Relaxed surfaces of SrCu9Si2 (I41/amd)

Miller indices refer to the conventional cell with roughly a = 10.1 Å, c = 6.5 Å. A slab's termination, or an adsorbate's site, needn't be the most stable one. Unless it was free, the lattice is the bulk crystal's, which may come from another functional.

A (301) slab (72 Cu, 16 Si and 8 Sr atoms), relaxed in r2SCAN with the first 37 atoms held:
96
Lattice="10.0965 0 0 5.0483 10.8968 0 0 0 27.1432" pbc="T T F"
Cu 3.777 7.405 11.396
Cu 11.368 7.405 11.396
Cu 5.487 9.218 11.404
Cu 9.658 9.218 11.404
Cu 7.572 2.14 11.987
Cu 4.61 5.187 12.166
Cu 10.535 5.187 12.166
Si 5.048 2.853 12.36
Si 10.097 2.853 12.36
Si 7.572 8.301 12.36
Cu 5.487 0.518 12.553
Cu 9.658 0.518 12.553
Cu 2.524 3.566 12.732
Cu 5.487 7.385 13.315
Cu 9.658 7.385 13.315
Cu 11.368 9.197 13.323
Cu 13.874 9.197 13.323
Sr 7.572 4.992 13.478
Cu 6.32 9.852 13.665
Cu 8.825 9.852 13.665
Si 7.572 0.257 13.851
Cu 1.271 1.559 14.037
Cu 3.777 1.559 14.037
Sr 12.621 6.419 14.224
Cu 6.32 2.214 14.379
Cu 8.825 2.214 14.379
Cu 4.61 4.026 14.387
Cu 10.535 4.026 14.387
Cu 7.572 7.845 14.969
Cu 10.535 10.892 15.149
Cu 14.706 10.892 15.149
Si 2.524 3.11 15.342
Si 5.048 8.558 15.342
Si 10.097 8.558 15.342
Cu 5.487 6.224 15.536
Cu 9.658 6.224 15.536
Cu 12.621 9.271 15.715
Cu 11.45 9.304 7.899
Cu 13.791 9.304 7.899
Cu 6.313 0.888 8.18
Cu 8.831 0.888 8.18
Sr 7.572 5.962 8.173
Si 7.572 10.635 8.186
Cu 1.281 1.667 8.613
Cu 3.768 1.667 8.613
Cu 5.461 3.432 8.566
Cu 9.684 3.432 8.566
Cu 12.621 7.32 9.136
Cu 5.531 10.285 9.137
Cu 9.613 10.285 9.137
Si 7.572 2.603 9.245
Si 4.981 7.994 9.316
Si 10.164 7.994 9.316
Cu 4.595 5.694 9.533
Cu 10.55 5.694 9.533
Cu 7.572 8.809 9.802
Cu 3.758 3.514 10.337
Cu 11.386 3.514 10.337
Cu 5.507 1.663 10.357
Cu 9.637 1.663 10.357
Sr 12.621 10.163 10.531
Cu 6.344 4.185 10.685
Cu 8.801 4.185 10.685
Si 12.621 5.46 10.867
Cu 6.318 6.774 10.993
Cu 8.827 6.774 10.993
Sr 2.524 0.721 11.331
Cu 4.635 2.205 16.296
Cu 10.51 2.205 16.296
Cu 6.312 3.989 16.254
Cu 8.833 3.989 16.254
Sr 7.572 10.726 16.39
Cu 3.798 4.641 16.673
Cu 11.347 4.641 16.673
Si 7.572 5.958 16.766
Cu 3.756 7.19 16.973
Cu 11.389 7.19 16.973
Cu 6.333 7.897 17.321
Cu 8.812 7.897 17.321
Cu 4.575 9.816 17.4
Cu 10.57 9.816 17.4
Sr 7.572 1.253 17.502
Cu 2.524 2.711 17.819
Cu 5.499 5.69 18.147
Cu 9.646 5.69 18.147
Si 12.621 8.821 18.239
Si 5.115 3.365 18.403
Si 10.03 3.365 18.403
Cu 0.592 1.095 18.478
Cu 4.456 1.095 18.478
Cu 7.572 4.197 18.454
Cu 6.388 9.738 18.995
Cu 8.757 9.738 18.995
Cu 4.625 7.998 19.056
Cu 10.52 7.998 19.056
Sr 12.621 5.452 19.464

A (112) slab (72 Cu, 16 Si and 8 Sr atoms), relaxed in r2SCAN with the first 34 atoms held:
96
Lattice="7.8314 0 0 0 14.2786 0 0 0 26.4096" pbc="T T F"
Cu 0.742 6.564 11.118
Cu 4.658 7.715 11.118
Si 5.9 3.57 11.273
Si 1.985 10.709 11.273
Cu 3.227 0.576 11.428
Cu 7.143 13.703 11.428
Cu 6.273 5.943 11.847
Cu 2.358 8.335 11.847
Cu 0.385 4.145 11.912
Cu 4.3 10.133 11.912
Cu 2 2.374 12.64
Cu 5.916 11.905 12.64
Si 1.323 0 12.74
Si 5.239 0 12.74
Cu 7.197 1.785 12.74
Sr 3.281 5.354 12.74
Sr 7.197 8.924 12.74
Cu 3.281 12.494 12.74
Cu 4.562 2.374 12.841
Cu 0.646 11.905 12.841
Cu 6.177 4.145 13.569
Cu 0.289 5.943 13.634
Cu 4.204 8.335 13.634
Cu 2.262 10.133 13.569
Cu 3.335 0.576 14.053
Cu 7.251 13.703 14.053
Si 0.662 3.57 14.208
Si 4.577 10.709 14.208
Cu 5.82 6.564 14.363
Cu 1.904 7.715 14.363
Cu 1.035 1.196 14.781
Cu 2.977 2.994 14.847
Cu 6.893 11.285 14.847
Cu 4.95 13.083 14.781
Cu 1.096 4.33 7.823
Cu 5.012 9.949 7.823
Cu 3.032 5.837 7.947
Cu 6.947 8.442 7.947
Si 3.32 3.573 8.348
Si 7.236 10.706 8.348
Cu 6.104 0.576 8.518
Cu 2.189 13.703 8.518
Cu 0.695 6.625 8.6
Cu 4.611 7.654 8.6
Cu 3.76 1.256 8.908
Cu 7.676 13.023 8.908
Cu 5.539 3.014 8.958
Cu 1.623 11.265 8.958
Cu 7.227 4.763 9.646
Cu 3.311 9.516 9.646
Sr 0.733 1.81 9.72
Cu 4.698 5.315 9.746
Cu 0.782 8.963 9.746
Sr 4.649 12.469 9.72
Si 6.573 7.121 9.814
Si 2.657 7.158 9.814
Cu 1.966 4.736 10.032
Cu 5.882 9.542 10.032
Cu 3.564 3.008 10.679
Cu 7.48 11.27 10.679
Cu 5.542 1.246 10.751
Cu 1.626 13.032 10.751
Cu 4.572 4.749 15.516
Cu 0.656 9.53 15.516
Sr 5.865 1.814 15.619
Sr 1.949 12.465 15.619
Cu 1.908 5.332 15.67
Si 0.01 7.091 15.677
Si 3.926 7.187 15.677
Cu 5.824 8.947 15.67
Cu 7.14 4.747 15.819
Cu 3.225 9.532 15.819
Cu 2.859 1.141 16.468
Cu 0.954 3.021 16.541
Cu 4.87 11.258 16.541
Cu 6.775 13.138 16.468
Cu 5.9 6.575 16.953
Cu 1.984 7.703 16.953
Cu 0.536 0.555 17.258
Si 3.23 3.576 17.282
Si 7.146 10.702 17.282
Cu 4.451 13.723 17.258
Cu 3.596 5.858 17.562
Cu 7.512 8.421 17.562
Cu 5.496 4.158 17.765
Cu 1.58 10.121 17.765
Cu 7.088 2.399 18.312
Cu 3.172 11.879 18.312
Cu 4.525 1.76 18.359
Cu 0.609 12.519 18.359
Si 6.393 0.165 18.496
Si 2.477 14.114 18.496
Cu 1.919 2.108 18.581
Sr 0.601 5.382 18.643
Sr 4.516 8.896 18.643
Cu 5.834 12.17 18.581

A (411) slab (90 Cu, 20 Si and 10 Sr atoms), relaxed in r2SCAN with the first 45 atoms held:
120
Lattice="11.9744 0 0 0.9354 11.9729 0 0 0 26.6391" pbc="T T F"
Cu 2.631 7.999 11.197
Cu 8.591 0.31 11.505
Si 4.724 1.397 11.483
Si 10.711 1.397 11.483
Cu 0.857 2.484 11.461
Si 5.192 7.383 11.483
Cu 7.753 6.768 11.769
Cu 3.164 3.232 12.031
Cu 6.626 9.211 12.015
Cu 11.639 11.061 12.073
Cu 2.604 0.679 12.3
Cu 8.754 2.667 12.294
Sr 0.9 5.537 12.341
Cu 12.216 8.646 12.278
Cu 2.206 10.386 12.386
Si 9.449 4.922 12.627
Sr 6.022 4.307 12.913
Cu 5.652 11.431 12.868
Cu 6.681 1.199 12.977
Cu 10.143 7.177 12.96
Cu 4.319 9.165 12.954
Cu 0.297 0.634 13.24
Cu 3.758 6.612 13.223
Cu 8.193 10.756 13.182
Cu 11.144 3.076 13.486
Cu 10.306 9.535 13.75
Si 1.731 2.461 13.772
Cu 6.065 7.36 13.794
Si 2.198 8.448 13.772
Si 8.186 8.448 13.772
Cu 4.292 1.846 14.058
Cu 3.164 4.289 14.304
Cu 12.613 10.283 14.32
Cu 8.178 6.139 14.362
Sr 9.413 0.615 14.63
Cu 8.754 3.724 14.566
Cu 12.052 7.73 14.589
Cu 6.228 9.718 14.583
Cu 10.719 5.464 14.675
Si 5.987 0 14.916
Cu 6.681 2.255 15.249
Cu 0.857 4.243 15.243
Cu 2.191 6.509 15.157
Sr 3.496 11.358 15.202
Cu 4.155 8.249 15.266
Sr 6.926 3.379 7.679
Cu 2.6 0.578 7.888
Cu 6.147 6.649 7.862
Si 3.731 2.63 8.046
Cu 8.373 8.386 7.985
Cu 9.604 10.551 7.967
Sr 12.045 2.228 8.205
Cu 4.144 4.993 8.371
Cu 11.643 9.373 8.387
Cu 1.662 11.036 8.437
Cu 10.4 7.082 8.461
Cu 2.094 8.545 8.711
Cu 9.782 4.524 8.764
Cu 7.32 10.426 8.821
Si 8.205 6.269 8.986
Si 7.71 0.384 9.103
Cu 5.226 0.988 9.081
Si 2.157 6.255 9.263
Cu 4.232 7.304 9.253
Cu 12.049 5.203 9.366
Cu 11.218 11.712 9.573
Cu 9.168 2.149 9.665
Cu 2.236 3.963 9.721
Cu 6.64 8.156 9.728
Sr 4.382 10.417 9.939
Cu 2.786 1.616 10.036
Cu 6.077 5.593 10.02
Cu 12.215 7.549 10.023
Cu 4.785 3.367 10.124
Si 0.937 9.851 10.333
Cu 8.145 4.391 10.581
Cu 0.702 0.153 10.664
Cu 6.897 2.15 10.671
Cu 10.119 6.141 10.703
Sr 9.503 9.238 10.663
Cu 10.718 3.681 10.873
Cu 3.749 5.505 11.004
Cu 7.239 11.569 10.967
Cu 4.723 5.862 15.423
Cu 0.28 1.696 15.493
Cu 9.741 7.68 15.566
Cu 8.572 10.09 15.72
Cu 6.843 4.633 15.943
Si 4.737 3.508 15.969
Si 10.667 3.515 16.032
Si 11.166 9.523 16.082
Cu 2.598 2.46 16.162
Cu 1.761 8.921 16.218
Cu 9.097 5.386 16.523
Cu 12.608 11.397 16.58
Cu 4.732 1.241 16.651
Cu 8.512 2.796 16.898
Cu 2.785 4.792 16.857
Cu 6.233 10.729 16.866
Cu 7.359 0.583 16.956
Sr 6.798 7.675 17.133
Cu 10.637 1.534 17.412
Si 3.521 6.991 17.351
Cu 4.178 9.361 17.428
Cu 0.551 3.271 17.492
Cu 10.316 11.274 17.519
Cu 1.287 0.941 17.629
Sr 12.086 6.415 17.664
Cu 6.257 2.778 17.818
Cu 5.165 5.092 17.793
Cu 9.738 8.76 17.842
Cu 4.341 11.741 18.108
Cu 12.151 9.589 18.23
Si 8.209 10.479 18.16
Si 2.272 10.644 18.186
Cu 10.07 3.983 18.31
Si 7.571 4.683 18.321
Cu 9.115 6.451 18.644
Cu 5.748 0.313 18.691
Cu 2.309 8.418 18.681

A (210) slab (72 Cu, 16 Si and 8 Sr atoms), relaxed in RPBE:
96
Lattice="6.5827 0 0 0 23.1085 0 0 0 24.6434" pbc="T T F"
Si 3.336 0.292 8.06
Cu 0.569 7.242 8.17
Cu 2.652 18.771 8.269
Cu 3.053 6.545 8.624
Cu 2.515 8.925 8.631
Sr 5.811 2.34 8.703
Cu 0.227 18.2 8.743
Cu 5.31 22.156 8.681
Sr 4.105 13.836 8.758
Cu 2.02 16.409 8.815
Cu 1.224 4.881 8.866
Si 4.89 8.043 8.936
Cu 4.368 10.48 8.885
Cu 2.978 21.139 8.933
Cu 0.174 9.583 8.972
Cu 4.465 17.175 9.048
Si 4.856 19.601 8.959
Cu 1.249 22.967 9.022
Cu 2.537 2.255 9.146
Cu 5.397 5.657 9.053
Cu 1.93 11.406 9.123
Cu 0.848 13.847 9.193
Cu 0.461 20.554 9.604
Si 6.472 16.046 9.822
Si 3.402 4.513 9.876
Cu 6.149 11.749 10.158
Cu 3.854 0.223 10.442
Cu 1.351 3.576 10.987
Cu 5.281 9.376 11.019
Cu 2.015 15.188 10.986
Cu 4.569 20.936 11.014
Cu 6.309 22.851 11.007
Sr 1.003 7.029 11.084
Cu 3.662 11.413 11.068
Si 1.728 1.129 11.242
Cu 4.328 6.942 11.209
Si 1.591 12.694 11.24
Sr 2.444 18.486 11.209
Cu 5.694 18.489 11.178
Cu 5.445 4.429 11.272
Cu 1.296 10.203 11.329
Cu 4.495 15.99 11.31
Cu 2.076 21.756 11.317
Cu 3.806 2.507 11.429
Cu 6.077 14.007 11.387
Cu 6.297 2.04 12.236
Si 0.076 20.654 12.16
Cu 3.576 13.665 12.276
Cu 3.005 4.893 12.408
Cu 0.284 16.376 12.368
Si 3.368 9.387 12.484
Cu 0.515 4.425 13.214
Cu 5.367 8.285 13.326
Cu 1.204 14.051 13.333
Cu 2.786 16.034 13.257
Cu 4.587 19.838 13.314
Cu 2.154 2.503 13.372
Si 5.02 5.803 13.401
Sr 5.735 11.555 13.434
Si 4.882 17.347 13.403
Cu 1.037 23.099 13.435
Cu 2.403 11.552 13.465
Cu 3.018 7.19 13.636
Cu 1.277 9.105 13.629
Cu 0.37 18.628 13.575
Cu 1.989 20.665 13.625
Sr 4.294 23.012 13.56
Cu 4.643 3.356 13.656
Cu 5.306 14.853 13.657
Cu 0.562 6.709 14.201
Cu 2.858 18.292 14.486
Si 0.111 2.42 14.768
Si 3.181 13.995 14.821
Cu 3.752 9.487 15.039
Cu 5.828 4.678 15.497
Cu 4.14 16.194 15.45
Cu 5.222 18.635 15.52
Cu 2.106 1.276 15.59
Cu 4.541 7.074 15.621
Cu 1.173 12.866 15.595
Cu 6.269 8.902 15.711
Si 1.565 10.44 15.684
Cu 3.465 20.458 15.671
Si 1.599 21.998 15.707
Cu 4.515 2.052 15.777
Cu 5.312 13.632 15.829
Cu 1.076 19.561 15.758
Sr 2.52 4.593 15.94
Cu 3.519 11.841 15.9
Sr 0.814 16.205 15.885
Cu 6.344 0.387 16.019
Cu 2.018 7.885 15.962
Cu 5.806 21.116 16.013
Cu 5.944 11.27 16.374
Cu 3.86 22.799 16.474
Si 0.045 6.64 16.583

A (210) slab with H added as an adsorbate (72 Cu, 1 H, 16 Si and 8 Sr atoms), relaxed in RPBE with the first 63 atoms held:
97
Lattice="6.5827 0 0 0 23.1085 0 0 0 24.6434" pbc="T T F"
Si 3.336 0.292 6.81
Cu 0.569 7.242 6.92
Cu 2.652 18.771 7.019
Cu 3.053 6.545 7.374
Cu 2.515 8.925 7.381
Cu 5.31 22.156 7.431
Sr 5.811 2.34 7.453
Sr 4.105 13.836 7.508
Cu 0.227 18.2 7.493
Cu 1.224 4.881 7.616
Cu 4.368 10.48 7.635
Cu 2.02 16.409 7.565
Si 4.89 8.043 7.686
Cu 0.174 9.583 7.722
Si 4.856 19.601 7.709
Cu 2.978 21.139 7.683
Cu 5.397 5.657 7.803
Cu 4.465 17.175 7.798
Cu 1.249 22.967 7.772
Cu 2.537 2.255 7.896
Cu 1.93 11.406 7.873
Cu 0.848 13.847 7.943
Cu 0.461 20.554 8.354
Si 3.402 4.513 8.626
Si 6.472 16.046 8.572
Cu 6.149 11.749 8.908
Cu 3.854 0.223 9.192
Cu 1.351 3.576 9.737
Cu 2.015 15.188 9.736
Sr 1.003 7.029 9.834
Cu 5.281 9.376 9.769
Cu 3.662 11.413 9.818
Cu 4.569 20.936 9.764
Cu 6.309 22.851 9.757
Cu 5.694 18.489 9.928
Si 1.728 1.129 9.992
Cu 5.445 4.429 10.022
Cu 4.328 6.942 9.959
Si 1.591 12.694 9.99
Sr 2.444 18.486 9.959
Cu 1.296 10.203 10.079
Cu 6.077 14.007 10.137
Cu 4.495 15.99 10.06
Cu 2.076 21.756 10.067
Cu 3.806 2.507 10.179
Si 0.076 20.654 10.91
Cu 6.297 2.04 10.986
Cu 3.576 13.665 11.026
Cu 0.284 16.376 11.118
Cu 3.005 4.893 11.158
Si 3.368 9.387 11.234
Cu 0.515 4.425 11.964
Cu 2.786 16.034 12.007
Cu 2.154 2.503 12.122
Cu 5.367 8.285 12.076
Cu 1.204 14.051 12.083
Cu 4.587 19.838 12.064
Si 5.02 5.803 12.151
Cu 2.403 11.552 12.215
Sr 5.735 11.555 12.184
Si 4.882 17.347 12.153
Cu 1.037 23.099 12.185
Sr 4.294 23.012 12.31
Cu 0.332 18.641 12.345
Cu 4.644 3.355 12.408
Cu 3.016 7.188 12.388
Cu 1.28 9.104 12.386
Cu 5.292 14.873 12.404
Cu 1.978 20.675 12.368
Cu 0.558 6.709 12.962
Cu 2.821 18.304 13.162
Si 0.123 2.427 13.528
Si 3.193 14.038 13.579
Cu 3.751 9.487 13.787
Cu 2.115 1.28 14.344
Cu 5.834 4.675 14.251
Cu 1.19 12.873 14.337
Cu 4.165 16.201 14.266
Cu 4.553 7.074 14.364
Si 1.569 10.443 14.442
Cu 5.195 18.588 14.355
Cu 3.474 20.471 14.376
Cu 4.53 2.057 14.534
Cu 6.272 8.902 14.472
Cu 1.089 19.575 14.495
Si 1.611 22.009 14.461
Cu 3.523 11.851 14.643
Cu 5.328 13.609 14.551
Sr 0.773 16.211 14.633
Sr 2.526 4.597 14.693
Cu 2.019 7.886 14.718
Cu 5.812 21.11 14.655
Cu 6.348 0.385 14.771
Cu 5.955 11.269 15.128
Cu 3.875 22.796 15.219
Si 0.047 6.637 15.349
H 4.957 17.19 15.367

A (210) slab with H added as an adsorbate (72 Cu, 1 H, 16 Si and 8 Sr atoms), relaxed in RPBE with the first 63 atoms held:
97
Lattice="6.5827 0 0 0 23.1085 0 0 0 24.6434" pbc="T T F"
Si 3.336 0.292 6.81
Cu 0.569 7.242 6.92
Cu 2.652 18.771 7.019
Cu 3.053 6.545 7.374
Cu 2.515 8.925 7.381
Cu 5.31 22.156 7.431
Sr 5.811 2.34 7.453
Sr 4.105 13.836 7.508
Cu 0.227 18.2 7.493
Cu 1.224 4.881 7.616
Cu 4.368 10.48 7.635
Cu 2.02 16.409 7.565
Si 4.89 8.043 7.686
Cu 0.174 9.583 7.722
Si 4.856 19.601 7.709
Cu 2.978 21.139 7.683
Cu 5.397 5.657 7.803
Cu 4.465 17.175 7.798
Cu 1.249 22.967 7.772
Cu 2.537 2.255 7.896
Cu 1.93 11.406 7.873
Cu 0.848 13.847 7.943
Cu 0.461 20.554 8.354
Si 3.402 4.513 8.626
Si 6.472 16.046 8.572
Cu 6.149 11.749 8.908
Cu 3.854 0.223 9.192
Cu 1.351 3.576 9.737
Cu 2.015 15.188 9.736
Sr 1.003 7.029 9.834
Cu 5.281 9.376 9.769
Cu 3.662 11.413 9.818
Cu 4.569 20.936 9.764
Cu 6.309 22.851 9.757
Cu 5.694 18.489 9.928
Si 1.728 1.129 9.992
Cu 5.445 4.429 10.022
Cu 4.328 6.942 9.959
Si 1.591 12.694 9.99
Sr 2.444 18.486 9.959
Cu 1.296 10.203 10.079
Cu 6.077 14.007 10.137
Cu 4.495 15.99 10.06
Cu 2.076 21.756 10.067
Cu 3.806 2.507 10.179
Si 0.076 20.654 10.91
Cu 6.297 2.04 10.986
Cu 3.576 13.665 11.026
Cu 0.284 16.376 11.118
Cu 3.005 4.893 11.158
Si 3.368 9.387 11.234
Cu 0.515 4.425 11.964
Cu 2.786 16.034 12.007
Cu 2.154 2.503 12.122
Cu 5.367 8.285 12.076
Cu 1.204 14.051 12.083
Cu 4.587 19.838 12.064
Si 5.02 5.803 12.151
Cu 2.403 11.552 12.215
Sr 5.735 11.555 12.184
Si 4.882 17.347 12.153
Cu 1.037 23.099 12.185
Sr 4.294 23.012 12.31
Cu 0.382 18.622 12.327
Cu 4.645 3.359 12.41
Cu 3.014 7.191 12.384
Cu 1.279 9.114 12.39
Cu 5.302 14.829 12.369
Cu 1.996 20.663 12.374
Cu 0.56 6.714 12.959
Cu 2.884 18.28 13.246
Si 0.121 2.44 13.531
Si 3.178 13.934 13.481
Cu 3.74 9.498 13.778
Cu 4.229 16.166 14.241
Cu 2.113 1.284 14.342
Cu 5.828 4.695 14.251
Cu 1.156 12.89 14.329
Cu 5.253 18.677 14.255
Cu 4.549 7.091 14.36
Si 1.566 10.464 14.441
Cu 3.484 20.469 14.414
Cu 4.524 2.062 14.533
Cu 6.247 8.949 14.477
Cu 1.095 19.573 14.502
Si 1.61 22.007 14.462
Cu 3.532 11.86 14.649
Sr 0.838 16.206 14.645
Sr 2.521 4.608 14.688
Cu 2.001 7.912 14.712
Cu 5.237 13.779 14.75
Cu 6.35 0.401 14.769
Cu 5.825 21.134 14.787
Cu 5.949 11.354 15.128
Cu 3.869 22.803 15.227
Si 0.041 6.668 15.344
H 5.134 15.402 15.449

A (210) slab with H added as an adsorbate (72 Cu, 1 H, 16 Si and 8 Sr atoms), relaxed in RPBE with the first 63 atoms held:
97
Lattice="6.5827 0 0 0 23.1085 0 0 0 24.6434" pbc="T T F"
Si 3.336 0.292 6.81
Cu 0.569 7.242 6.92
Cu 2.652 18.771 7.019
Cu 3.053 6.545 7.374
Cu 2.515 8.925 7.381
Cu 5.31 22.156 7.431
Sr 5.811 2.34 7.453
Sr 4.105 13.836 7.508
Cu 0.227 18.2 7.493
Cu 1.224 4.881 7.616
Cu 4.368 10.48 7.635
Cu 2.02 16.409 7.565
Si 4.89 8.043 7.686
Cu 0.174 9.583 7.722
Si 4.856 19.601 7.709
Cu 2.978 21.139 7.683
Cu 5.397 5.657 7.803
Cu 4.465 17.175 7.798
Cu 1.249 22.967 7.772
Cu 2.537 2.255 7.896
Cu 1.93 11.406 7.873
Cu 0.848 13.847 7.943
Cu 0.461 20.554 8.354
Si 3.402 4.513 8.626
Si 6.472 16.046 8.572
Cu 6.149 11.749 8.908
Cu 3.854 0.223 9.192
Cu 1.351 3.576 9.737
Cu 2.015 15.188 9.736
Sr 1.003 7.029 9.834
Cu 5.281 9.376 9.769
Cu 3.662 11.413 9.818
Cu 4.569 20.936 9.764
Cu 6.309 22.851 9.757
Cu 5.694 18.489 9.928
Si 1.728 1.129 9.992
Cu 5.445 4.429 10.022
Cu 4.328 6.942 9.959
Si 1.591 12.694 9.99
Sr 2.444 18.486 9.959
Cu 1.296 10.203 10.079
Cu 6.077 14.007 10.137
Cu 4.495 15.99 10.06
Cu 2.076 21.756 10.067
Cu 3.806 2.507 10.179
Si 0.076 20.654 10.91
Cu 6.297 2.04 10.986
Cu 3.576 13.665 11.026
Cu 0.284 16.376 11.118
Cu 3.005 4.893 11.158
Si 3.368 9.387 11.234
Cu 0.515 4.425 11.964
Cu 2.786 16.034 12.007
Cu 2.154 2.503 12.122
Cu 5.367 8.285 12.076
Cu 1.204 14.051 12.083
Cu 4.587 19.838 12.064
Si 5.02 5.803 12.151
Cu 2.403 11.552 12.215
Sr 5.735 11.555 12.184
Si 4.882 17.347 12.153
Cu 1.037 23.099 12.185
Sr 4.294 23.012 12.31
Cu 0.385 18.619 12.298
Cu 4.646 3.357 12.404
Cu 3.016 7.188 12.388
Cu 1.28 9.105 12.384
Cu 5.306 14.85 12.405
Cu 1.962 20.66 12.395
Cu 0.559 6.71 12.96
Cu 2.861 18.305 13.247
Si 0.107 2.404 13.525
Si 3.181 13.987 13.565
Cu 3.748 9.485 13.787
Cu 5.833 4.673 14.248
Cu 4.132 16.187 14.196
Cu 2.098 1.28 14.347
Cu 1.172 12.866 14.344
Cu 5.215 18.624 14.282
Cu 4.549 7.071 14.366
Si 1.561 10.44 14.44
Cu 3.452 20.477 14.408
Cu 4.502 2.055 14.523
Cu 6.267 8.899 14.47
Cu 1.073 19.553 14.534
Si 1.594 22.017 14.455
Cu 5.31 13.63 14.58
Sr 0.811 16.207 14.617
Cu 6.316 0.359 14.747
Sr 2.521 4.595 14.691
Cu 2.016 7.885 14.719
Cu 3.517 11.839 14.656
Cu 5.804 21.096 14.984
Cu 5.943 11.269 15.128
Cu 3.856 22.792 15.226
Si 0.045 6.633 15.348
H 6.203 19.404 15.463
